Relaxed crystal structures

Mg2SiSe4 (I-4), relaxed in r2SCAN+rVV10:
{"group": "I-4", "cell": {"a": 5.603, "c": 11.228}, "sites": [["Si", "2a", 0, 0, 0], ["Mg", "2b", 0, 0, 0.5], ["Mg", "2c", 0, 0.5, 0.25], ["Se", "8g", 0.2467, 0.2045, 0.1261]]}

Ba2MgSe4 (C222), relaxed in r2SCAN+rVV10:
{"group": "C222", "cell": {"a": 5.52, "b": 6.74, "c": 11.232}, "sites": [["Ba", "4k", 0.25, 0.25, 0.7133], ["Mg", "2a", 0, 0, 0], ["Se", "2c", 0.5, 0, 0.5], ["Se", "2d", 0, 0, 0.5], ["Se", "4k", 0.25, 0.25, 0.1348]]}

SrMg2Se4 (Immm), relaxed in r2SCAN+rVV10:
{"group": "Immm", "cell": {"a": 4.296, "b": 5.777, "c": 13.701}, "sites": [["Sr", "2a", 0, 0, 0], ["Mg", "4i", 0, 0, 0.2969], ["Se", "4j", 0.5, 0, 0.178], ["Se", "4j", 0.5, 0, 0.4123]]}

Be2SiSe4 (I-4), relaxed in r2SCAN+rVV10:
{"group": "I-4", "cell": {"a": 5.152, "c": 10.447}, "sites": [["Si", "2a", 0, 0, 0], ["Be", "2b", 0, 0, 0.5], ["Be", "2c", 0, 0.5, 0.25], ["Se", "8g", 0.2568, 0.2483, 0.1306]]}

MgAl2Se4 (Pm), relaxed in r2SCANh:
{"group": "Pm", "cell": {"a": 7.106, "b": 3.874, "c": 6.499, "beta": 90.39}, "sites": [["Mg", "1a", 0, 0, 0], ["Al", "1b", 0.4853, 0.5, 0.0158], ["Al", "1b", 0.7936, 0.5, 0.4699], ["Se", "1b", 0.7993, 0.5, 0.855], ["Se", "1a", 0.3354, 0, 0.8604], ["Se", "1a", 0.9871, 0, 0.3945], ["Se", "1b", 0.4824, 0.5, 0.3715]]}

MgAl2Se4 (Pnma), relaxed in r2SCAN+rVV10:
{"group": "Pnma", "cell": {"a": 13.173, "b": 7.599, "c": 6.236}, "sites": [["Al", "4a", 0, 0, 0], ["Mg", "4c", 0.2359, 0.25, 0.5018], ["Al", "4c", 0.415, 0.25, 0.9081], ["Se", "4c", 0.0759, 0.25, 0.7709], ["Se", "4c", 0.4146, 0.25, 0.2876], ["Se", "8d", 0.16, 0.5022, 0.2393]]}

MgAl2Se4 (Fd-3m), relaxed in r2SCAN+rVV10:
{"group": "Fd-3m", "origin": 2, "cell": {"a": 10.727}, "sites": [["Mg", "8a", 0.125, 0.125, 0.125], ["Al", "16d", 0.5, 0.5, 0.5], ["Se", "32e", 0.2613, 0.2613, 0.2613]]}
